Relaxed structures from a DFT study of the N vacancy at the threading screw (c-type) dislocation in AlN (P63mc)

They can include metastable forms and reference structures, such as a clean host or a free molecule. Learned potentials proposed many of the starting structures, and made any amorphous part.

The defect in the dipole's cell (Al336N335, charge -3), relaxed in r2SCAN:
671
Lattice="17.0646 -18.8737 2.4891 20.2065 18.8737 -2.4891 0 0 9.9566" pbc="T T T"
N 26.659 11.665 -1.415
N 17.392 11.689 -1.292
N 20.481 11.688 -1.179
N 23.574 11.682 -1.223
N 15.865 14.376 -1.244
Al 14.237 9.915 -0.989
N 18.949 14.399 -1.044
N 22.044 14.392 -1.017
Al 26.681 9.854 -0.881
Al 15.798 7.242 -0.811
Al 25.123 7.163 -0.771
Al 15.81 12.579 -0.774
N 20.504 17.096 -0.751
Al 17.357 9.9 -0.74
Al 23.574 9.871 -0.689
Al 25.139 12.562 -0.664
Al 17.335 4.515 -0.562
Al 23.566 4.474 -0.568
Al 18.898 7.197 -0.645
Al 22.011 7.18 -0.634
Al 20.464 9.883 -0.64
Al 18.92 12.584 -0.581
Al 20.444 4.496 -0.491
Al 22.031 12.573 -0.55
Al 17.371 15.276 -0.431
Al 20.486 15.27 -0.344
N 34.444 1.805 -0.227
N 4.926 4.514 -0.097
N 31.352 1.879 -0.044
Al 1.832 0.882 0.118
Al 4.922 0.884 0.109
N 7.986 4.636 0.106
Al 14.087 -0.919 0.19
Al 35.996 0.878 0.177
N 9.339 2.099 0.189
N 32.848 4.511 0.196
N 27.966 -2.051 0.335
Al 7.958 0.934 0.264
Al 32.821 0.895 0.295
N 9.598 7.237 0.411
Al 15.75 -3.584 0.48
Al 6.466 3.608 0.492
N 11.068 -4.52 0.6
N 11.156 4.536 0.597
N 29.71 4.471 0.621
N 11.159 9.931 0.56
N 29.86 -4.531 0.718
Al 11.063 1.517 0.681
Al 28.127 -3.826 0.847
Al 12.656 -3.537 0.82
Al 7.983 6.376 0.815
N 12.707 7.238 0.774
N 28.188 7.173 0.849
Al 26.592 -6.319 0.897
Al 31.305 3.479 0.863
Al 9.453 3.799 0.894
N 14.262 9.93 0.912
Al 29.649 -1.094 0.976
N 12.862 1.988 1.037
N 26.643 9.863 1.019
N 7.997 -4.499 1.064
N 28.067 1.734 1.114
N 26.607 4.487 1.073
N 14.269 4.579 1.101
N 15.811 7.232 1.09
N 25.081 7.18 1.126
N 15.846 12.595 1.118
Al 11.132 -6.308 1.175
N 9.583 -1.741 1.238
Al 29.772 6.226 1.241
Al 11.117 6.341 1.178
N 17.373 9.903 1.158
N 23.553 9.886 1.211
N 25.113 12.585 1.239
Al 9.575 -9.023 1.308
Al 29.76 -6.267 1.342
N 17.326 4.488 1.338
N 23.515 4.481 1.331
N 18.895 7.189 1.254
N 21.988 7.184 1.267
Al 12.671 9.042 1.339
N 20.462 9.89 1.26
N 18.938 12.595 1.317
N 22.025 12.591 1.35
N 4.931 -4.488 1.365
N 31.422 -1.815 1.366
N 20.419 4.48 1.41
Al 9.577 -3.626 1.518
N 6.459 -1.782 1.545
N 25.011 1.783 1.457
Al 28.197 3.51 1.494
Al 28.227 8.945 1.451
Al 14.227 11.74 1.514
N 17.417 15.296 1.463
Al 8.029 -6.32 1.553
N 15.741 1.761 1.572
N 18.842 1.778 1.643
N 21.94 1.775 1.619
Al 12.694 3.708 1.563
Al 26.664 6.263 1.604
Al 14.229 6.373 1.585
Al 15.785 9.034 1.643
N 20.501 15.293 1.554
Al 31.337 -3.602 1.749
N 3.391 -1.778 1.696
N 34.459 -1.762 1.711
Al 25.115 8.96 1.708
Al 26.669 11.628 1.668
Al 17.326 6.312 1.815
Al 23.552 6.281 1.831
Al 18.898 8.992 1.813
Al 22.01 8.979 1.835
Al 17.358 11.693 1.788
Al 15.81 14.379 1.823
Al 6.492 -3.619 1.931
N 20.352 -0.921 1.931
N 23.401 -0.929 1.898
N 26.328 -0.887 1.94
Al 15.756 3.622 1.912
Al 25.097 3.589 1.88
Al 20.441 6.292 1.9
Al 20.469 11.678 1.898
Al 23.576 11.667 1.855
N 17.256 -0.925 1.969
N 1.829 0.921 2.018
N 4.927 0.93 2.015
Al 21.983 3.596 2.044
Al 18.931 14.371 2.033
Al 3.388 -3.61 2.102
N 14.061 -0.971 2.109
N 7.963 0.945 2.128
Al 26.6 0.929 2.054
N 35.979 0.921 2.074
Al 18.868 3.607 2.055
Al 22.039 14.365 2.061
N 18.838 -3.615 2.232
N 21.946 -3.621 2.23
Al 7.901 -0.883 2.239
Al 10.676 -0.702 2.215
N 32.774 0.943 2.22
Al 14.114 0.957 2.184
N 18.884 -14.376 2.344
N 25.063 -3.628 2.348
Al 17.29 0.916 2.318
Al 20.403 0.911 2.323
Al 23.513 0.905 2.262
Al 20.515 17.062 2.326
N 15.763 -14.38 2.433
N 20.408 -6.301 2.418
N 15.729 -3.62 2.375
Al 1.836 -0.913 2.41
Al 4.923 -0.913 2.358
Al 32.823 -0.93 2.39
Al 35.995 -0.915 2.431
N 10.98 1.015 2.446
N 6.485 3.63 2.398
N 17.317 -11.695 2.515
N 20.428 -11.678 2.488
N 18.865 -8.995 2.513
N 21.972 -8.976 2.547
N 17.301 -6.307 2.478
N 23.526 -6.303 2.511
N 23.523 -11.633 2.61
N 15.76 -9.013 2.625
Al 27.792 -1.905 2.57
Al 18.825 -1.782 2.633
Al 21.905 -1.783 2.619
N 14.203 -11.688 2.686
N 25.093 -8.98 2.736
N 14.199 -6.35 2.682
N 12.628 -3.686 2.726
N 28.176 -3.748 2.694
Al 15.712 -1.769 2.712
Al 24.91 -1.78 2.666
Al 3.371 1.783 2.695
N 8.03 6.348 2.716
N 26.634 -6.318 2.793
Al 6.451 1.794 2.789
Al 34.381 1.75 2.82
N 31.245 3.592 2.776
N 9.556 3.716 2.753
Al 17.327 -15.301 2.891
Al 20.433 -15.293 2.869
N 12.64 -9.01 2.876
Al 17.308 -4.485 2.949
Al 20.405 -4.48 2.883
Al 14.209 -15.316 3.041
Al 18.877 -12.6 3.038
N 11.076 -11.698 2.976
Al 23.517 -4.473 2.959
Al 4.915 4.494 2.978
Al 15.77 -12.613 3.134
Al 21.974 -12.577 3.086
Al 17.327 -9.909 3.14
Al 20.423 -9.884 3.105
Al 18.869 -7.188 3.057
Al 21.967 -7.168 3.082
N 11.086 -6.319 3.076
Al 9.498 1.871 3.054
N 11.157 6.309 3.078
N 29.731 6.267 3.145
Al 23.513 -9.851 3.224
N 9.537 -9.008 3.207
Al 15.781 -7.22 3.184
N 29.789 -6.222 3.241
Al 14.231 -4.551 3.167
Al 7.981 4.547 3.237
Al 32.846 4.453 3.237
N 12.707 9.015 3.238
Al 14.225 -9.915 3.318
Al 25.064 -7.17 3.278
Al 26.612 -4.488 3.278
Al 12.715 -1.967 3.318
Al 31.206 1.788 3.272
Al 12.665 -12.617 3.367
N 9.436 -3.731 3.386
N 28.073 3.665 3.384
N 28.196 8.964 3.352
N 14.263 11.738 3.407
Al 26.636 -9.835 3.483
Al 12.676 -7.228 3.47
N 7.969 -6.341 3.455
N 12.659 3.545 3.461
N 14.24 6.3 3.48
N 26.609 6.305 3.506
Al 9.568 7.236 3.481
N 15.802 9.009 3.541
Al 11.119 -9.932 3.61
Al 28.188 -7.128 3.61
N 31.403 -3.566 3.635
N 25.089 8.98 3.609
Al 11.126 9.959 3.639
N 26.651 11.652 3.569
Al 11.104 -4.537 3.667
Al 11.073 4.532 3.694
Al 29.728 4.451 3.692
N 17.334 6.287 3.714
N 23.523 6.282 3.733
N 18.908 8.984 3.713
N 22.003 8.983 3.736
N 17.384 11.69 3.686
N 15.879 14.394 3.718
Al 9.572 -7.237 3.834
Al 29.691 -4.376 3.844
N 6.454 -3.581 3.842
N 10.966 -1.36 3.808
Al 29.483 -0.689 3.768
N 29.522 1.125 3.799
N 15.765 3.578 3.803
N 25.035 3.591 3.792
N 20.433 6.281 3.8
N 20.479 11.687 3.799
N 23.571 11.687 3.756
N 26.45 0.895 3.928
N 21.952 3.58 3.945
Al 12.66 7.236 3.862
Al 28.219 7.159 3.922
N 18.961 14.391 3.934
N 3.376 -3.58 4.002
N 18.859 3.584 3.954
Al 14.221 9.945 3.98
N 22.052 14.393 3.962
N 7.926 -0.864 4.085
N 14.098 0.873 4.098
Al 27.935 1.939 4.116
Al 26.673 9.849 4.101
Al 7.985 -4.611 4.181
Al 9.299 -2.065 4.209
N 17.272 0.882 4.211
N 20.375 0.883 4.222
N 23.451 0.875 4.165
Al 14.187 4.515 4.154
Al 26.615 4.531 4.172
Al 15.769 7.222 4.164
Al 25.099 7.188 4.209
Al 17.344 9.897 4.235
Al 15.805 12.596 4.193
N 20.545 17.096 4.226
N 1.855 -0.879 4.306
N 4.918 -0.876 4.257
N 36.065 -0.875 4.321
N 33.037 -0.843 4.287
Al 12.436 1.782 4.258
Al 18.882 7.196 4.331
Al 21.994 7.189 4.345
Al 20.456 9.884 4.338
Al 23.566 9.879 4.29
Al 25.138 12.565 4.315
Al 4.929 -4.517 4.443
Al 17.299 4.51 4.412
Al 23.527 4.497 4.413
Al 18.919 12.579 4.396
Al 22.029 12.575 4.429
N 18.836 -1.816 4.53
N 21.91 -1.819 4.515
N 24.958 -1.834 4.527
N 28.052 -1.714 4.465
Al 20.419 4.5 4.487
Al 17.394 15.274 4.543
N 15.771 -1.827 4.606
Al 31.467 -1.771 4.65
N 3.411 1.813 4.595
Al 15.684 1.816 4.591
Al 25.023 1.815 4.585
Al 20.497 15.269 4.632
Al 6.461 -1.813 4.685
N 6.541 1.817 4.69
Al 18.834 1.815 4.713
Al 21.944 1.807 4.701
N 34.487 1.828 4.712
N 17.326 -15.267 4.791
N 20.441 -15.261 4.77
N 17.304 -4.517 4.847
N 20.406 -4.506 4.782
Al 3.39 -1.815 4.782
Al 34.509 -1.811 4.774
N 14.196 -15.275 4.938
N 18.882 -12.582 4.938
N 23.529 -4.501 4.858
Al 26.525 -0.846 4.916
N 9.716 1.872 4.912
N 4.951 4.505 4.88
N 15.762 -12.59 5.034
N 21.993 -12.563 4.988
N 17.324 -9.908 5.04
N 20.432 -9.883 5.006
N 18.868 -7.202 4.958
N 21.982 -7.184 4.983
Al 17.313 -0.878 5.042
Al 20.389 -0.881 5.016
Al 23.467 -0.882 5.014
N 23.545 -9.859 5.123
N 15.776 -7.245 5.083
N 14.253 -4.63 5.062
Al 1.849 0.884 5.094
Al 4.959 0.882 5.097
Al 36.022 0.883 5.142
N 31.507 1.988 5.132
N 8.064 4.532 5.127
N 32.895 4.566 5.133
Al 17.325 -17.098 5.208
N 14.205 -9.906 5.218
N 25.11 -7.173 5.171
N 26.693 -4.438 5.152
N 12.905 -2.089 5.152
Al 14.286 -0.922 5.22
Al 8.148 0.929 5.193
N 12.641 -12.588 5.261
Al 18.866 -3.581 5.311
Al 21.969 -3.577 5.305
Al 32.962 0.909 5.301
Al 18.877 -14.399 5.421
N 26.674 -9.852 5.381
N 12.647 -7.23 5.372
Al 15.774 -3.601 5.44
Al 25.097 -3.55 5.443
N 9.611 7.221 5.379
Al 15.76 -14.416 5.508
N 11.091 -9.917 5.511
N 28.243 -7.14 5.503
Al 20.423 -6.276 5.497
Al 6.489 3.591 5.486
N 11.158 9.914 5.539
Al 17.325 -11.711 5.592
Al 20.426 -11.685 5.565
Al 18.876 -8.992 5.59
Al 21.974 -8.964 5.628
Al 17.327 -6.296 5.552
Al 23.532 -6.257 5.595
N 11.091 -4.528 5.564
N 11.176 4.529 5.588
N 29.713 4.472 5.595
Al 23.516 -11.648 5.697
Al 15.785 -9.026 5.705
N 9.544 -7.225 5.734
N 29.812 -4.329 5.749
Al 11.186 -1.497 5.655
Al 29.786 1.364 5.696
Al 14.217 -11.718 5.758
Al 25.085 -8.945 5.814
Al 14.26 -6.367 5.775
Al 26.65 -6.189 5.846
Al 9.586 3.55 5.812
Al 8.023 6.318 5.785
N 12.703 7.22 5.759
N 28.187 7.185 5.824
Al 12.793 -3.787 5.855
Al 31.408 3.673 5.88
N 14.271 9.902 5.881
Al 12.673 -9.028 5.954
Al 28.373 -2.992 6.022
N 9.389 -1.977 6.021
N 27.963 1.9 5.963
N 14.256 4.508 6.037
N 26.653 9.885 6.001
Al 11.114 -11.728 6.058
Al 11.132 -6.329 6.141
N 7.985 -4.568 6.085
N 26.591 4.529 6.076
N 15.806 7.206 6.06
N 25.078 7.198 6.109
N 17.375 9.887 6.134
N 15.861 12.565 6.094
N 12.67 1.756 6.203
Al 29.771 6.244 6.218
Al 11.114 6.317 6.166
N 18.896 7.186 6.232
N 21.989 7.186 6.246
N 20.464 9.89 6.239
N 23.555 9.895 6.191
N 25.124 12.597 6.215
Al 9.576 -9.027 6.284
Al 29.729 -6.154 6.277
N 4.932 -4.482 6.343
N 17.326 4.49 6.316
N 23.515 4.481 6.314
Al 12.675 9.025 6.313
N 18.943 12.591 6.296
N 22.031 12.595 6.329
N 20.422 4.479 6.389
Al 28.232 8.959 6.431
N 17.429 15.289 6.445
Al 9.558 -3.696 6.542
N 31.607 -1.736 6.55
N 15.79 1.789 6.495
N 25.036 1.772 6.482
Al 12.673 3.64 6.492
Al 28.162 3.599 6.524
Al 14.224 6.326 6.538
Al 14.249 11.691 6.488
N 20.511 15.293 6.531
Al 8.024 -6.363 6.557
N 6.513 -1.752 6.58
N 18.858 1.779 6.615
N 21.949 1.772 6.601
Al 26.657 6.298 6.598
Al 15.788 9.009 6.615
Al 26.691 11.663 6.647
Al 31.38 -3.567 6.727
N 3.418 -1.774 6.682
N 34.571 -1.777 6.67
Al 25.119 8.979 6.69
N 26.474 -0.941 6.764
Al 17.329 6.309 6.793
Al 23.554 6.284 6.812
Al 18.903 8.987 6.791
Al 22.014 8.982 6.814
Al 17.371 11.673 6.765
Al 23.585 11.676 6.833
Al 15.861 14.324 6.818
Al 6.5 -3.614 6.911
N 17.304 -0.925 6.947
N 20.381 -0.923 6.914
N 23.453 -0.94 6.904
Al 15.764 3.625 6.889
Al 25.098 3.588 6.872
Al 20.444 6.291 6.879
Al 20.476 11.677 6.877
N 1.863 0.922 6.995
N 4.975 0.931 6.992
Al 26.671 0.863 7.032
N 36.04 0.928 7.046
Al 18.874 3.607 7.03
Al 21.987 3.594 7.025
Al 18.944 14.369 7.012
Al 22.05 14.369 7.039
N 17.368 -17.06 7.106
Al 3.396 -3.607 7.085
N 14.279 -0.931 7.083
N 8.175 0.98 7.113
N 18.853 -3.616 7.212
N 21.958 -3.626 7.205
Al 8.142 -0.949 7.185
Al 30.092 -0.838 7.245
Al 11.56 0.733 7.18
Al 14.343 0.897 7.195
Al 23.531 0.897 7.247
N 32.988 0.941 7.176
N 18.897 -14.376 7.322
N 15.753 -3.623 7.347
N 25.087 -3.64 7.345
Al 4.967 -0.91 7.341
Al 17.329 0.917 7.292
Al 20.419 0.909 7.303
Al 20.523 17.06 7.308
N 15.78 -14.373 7.408
N 20.416 -6.305 7.397
N 11.27 -0.985 7.411
Al 1.867 -0.911 7.391
Al 33.061 -0.886 7.383
Al 36.062 -0.908 7.412
N 6.507 3.625 7.382
N 17.326 -11.692 7.493
N 20.439 -11.683 7.467
N 18.871 -8.997 7.491
N 21.981 -8.986 7.527
N 17.31 -6.31 7.453
N 23.532 -6.304 7.494
N 29.909 0.977 7.475
N 23.548 -11.666 7.593
N 15.766 -9.007 7.605
Al 18.855 -1.784 7.616
Al 21.941 -1.79 7.596
Al 25.071 -1.763 7.599
N 14.215 -11.672 7.658
N 25.1 -8.989 7.71
N 14.214 -6.336 7.676
N 26.655 -6.33 7.738
N 12.687 -3.7 7.713
Al 15.788 -1.786 7.735
Al 3.403 1.784 7.67
Al 6.525 1.775 7.723
N 9.613 3.698 7.719
N 31.334 3.674 7.739
N 8.041 6.354 7.678
Al 20.448 -15.293 7.847
Al 34.479 1.783 7.83
Al 17.34 -15.298 7.868
N 12.643 -9.002 7.855
Al 17.321 -4.491 7.923
Al 20.417 -4.482 7.86
Al 23.528 -4.469 7.933
Al 14.232 -15.299 8.009
Al 18.885 -12.6 8.016
N 11.083 -11.692 7.961
Al 18.875 -7.191 8.035
N 11.09 -6.293 8.042
N 28.283 -3.773 7.966
Al 12.747 -1.854 8.009
Al 4.927 4.486 7.96
Al 15.78 -12.605 8.109
Al 21.986 -12.586 8.067
Al 17.332 -9.907 8.119
Al 20.429 -9.888 8.083
Al 21.974 -7.174 8.06
Al 31.398 1.801 8.088
N 11.161 6.326 8.068
N 29.736 6.253 8.117
Al 23.526 -9.87 8.198
N 9.541 -8.99 8.185
Al 15.79 -7.216 8.171
Al 25.079 -7.176 8.232
N 29.82 -6.311 8.177
Al 14.261 -4.534 8.194
Al 26.631 -4.516 8.199
Al 8.009 4.558 8.166
N 12.715 9.013 8.214
Al 12.692 -12.582 8.349
Al 14.231 -9.903 8.297
Al 9.524 1.978 8.31
Al 32.896 4.482 8.261
N 28.2 8.957 8.33
Al 12.679 -7.217 8.444
N 9.591 -3.526 8.44
N 28.191 3.5 8.417
N 12.811 3.743 8.363
N 14.283 6.35 8.44
N 14.285 11.688 8.393
Al 26.638 -9.853 8.457
N 8.01 -6.283 8.452
Al 28.495 -2.052 8.503
N 26.642 6.257 8.493
Al 9.568 7.231 8.465
N 15.824 9.01 8.517
Al 11.121 -9.92 8.591
Al 28.194 -7.147 8.574
N 31.467 -3.668 8.594
N 25.102 8.968 8.588
Al 11.125 9.929 8.616
Al 11.176 -4.516 8.664
Al 29.798 4.43 8.686
Al 11.143 4.544 8.654
N 17.352 6.29 8.696
N 23.542 6.266 8.711
N 18.917 8.984 8.692
N 22.01 8.978 8.714
Al 9.59 -7.217 8.825
Al 29.837 -4.552 8.805
N 6.485 -3.567 8.802
N 11.276 1.378 8.784
N 15.799 3.588 8.8
N 25.084 3.552 8.766
N 20.447 6.277 8.779
Al 12.678 7.242 8.829
N 26.661 0.768 8.949
N 18.885 3.58 8.931
N 21.98 3.572 8.924
Al 28.232 7.147 8.908
N 3.394 -3.578 8.983
N 14.319 0.876 9.044
Al 8.068 -4.5 9.138
N 30.009 -1.146 9.092
N 8.155 -0.864 9.099
N 23.519 0.864 9.142
Al 26.69 4.445 9.148
N 4.976 -0.875 9.233
N 33.044 -0.867 9.247
N 17.335 0.882 9.191
N 20.415 0.879 9.202
Al 28.32 1.689 9.222
Al 12.948 2.075 9.181
Al 14.27 4.617 9.154
Al 9.831 -1.766 9.253
N 1.87 -0.882 9.288
N 36.066 -0.88 9.309
Al 4.959 -4.505 9.419
N 25.002 -1.857 9.503
Al 31.57 -1.942 9.458
N 18.816 -1.814 9.515
N 21.913 -1.827 9.489
Al 25.146 1.769 9.524
Al 6.572 -1.807 9.597
N 15.691 -1.811 9.636
N 3.384 1.813 9.569
N 6.462 1.832 9.619
Al 15.795 1.82 9.633
N 20.457 -15.26 9.747
Al 18.88 1.813 9.699
Al 21.994 1.798 9.677
N 17.345 -15.261 9.77
N 17.279 -4.507 9.826
N 20.393 -4.506 9.76
N 23.506 -4.515 9.833
Al 3.422 -1.812 9.752
Al 34.509 -1.812 9.775
N 14.232 -15.253 9.915
N 18.885 -12.577 9.917
N 18.857 -7.197 9.937
N 12.512 -1.861 9.867
N 15.772 -12.576 10.01
N 21.995 -12.571 9.967
N 17.318 -9.894 10.019
N 20.427 -9.884 9.984
N 21.969 -7.19 9.96
Al 17.279 -0.877 10.031
Al 20.388 -0.885 9.99
Al 23.48 -0.896 9.96
Al 26.506 -0.928 10.047
N 23.533 -9.873 10.096
N 15.752 -7.21 10.067
N 25.078 -7.222 10.136
N 26.577 -4.626 10.094
N 14.171 -4.526 10.085
Al 17.363 -17.091 10.189
N 12.664 -12.569 10.247
N 14.205 -9.892 10.196
N 12.632 -7.217 10.342
Al 18.851 -3.58 10.289
Al 21.955 -3.581 10.286
Al 18.891 -14.395 10.4
N 26.667 -9.864 10.361
Al 25.063 -3.595 10.409
Al 15.784 -14.398 10.488
Al 20.429 -11.686 10.544
N 11.09 -9.912 10.489
N 28.232 -7.175 10.486
Al 17.316 -6.286 10.534
Al 20.414 -6.276 10.475
Al 17.33 -11.7 10.571
Al 18.873 -8.987 10.569
Al 21.968 -8.968 10.603
Al 23.518 -6.274 10.567
Al 14.231 -11.699 10.744
Al 23.518 -11.657 10.667
Al 15.777 -9.003 10.684
N 9.547 -7.215 10.721
Al 14.219 -6.31 10.747
Al 25.067 -8.976 10.791
Al 12.671 -9.015 10.932
Al 11.118 -11.726 11.033
N 17.348 -17.064 12.089
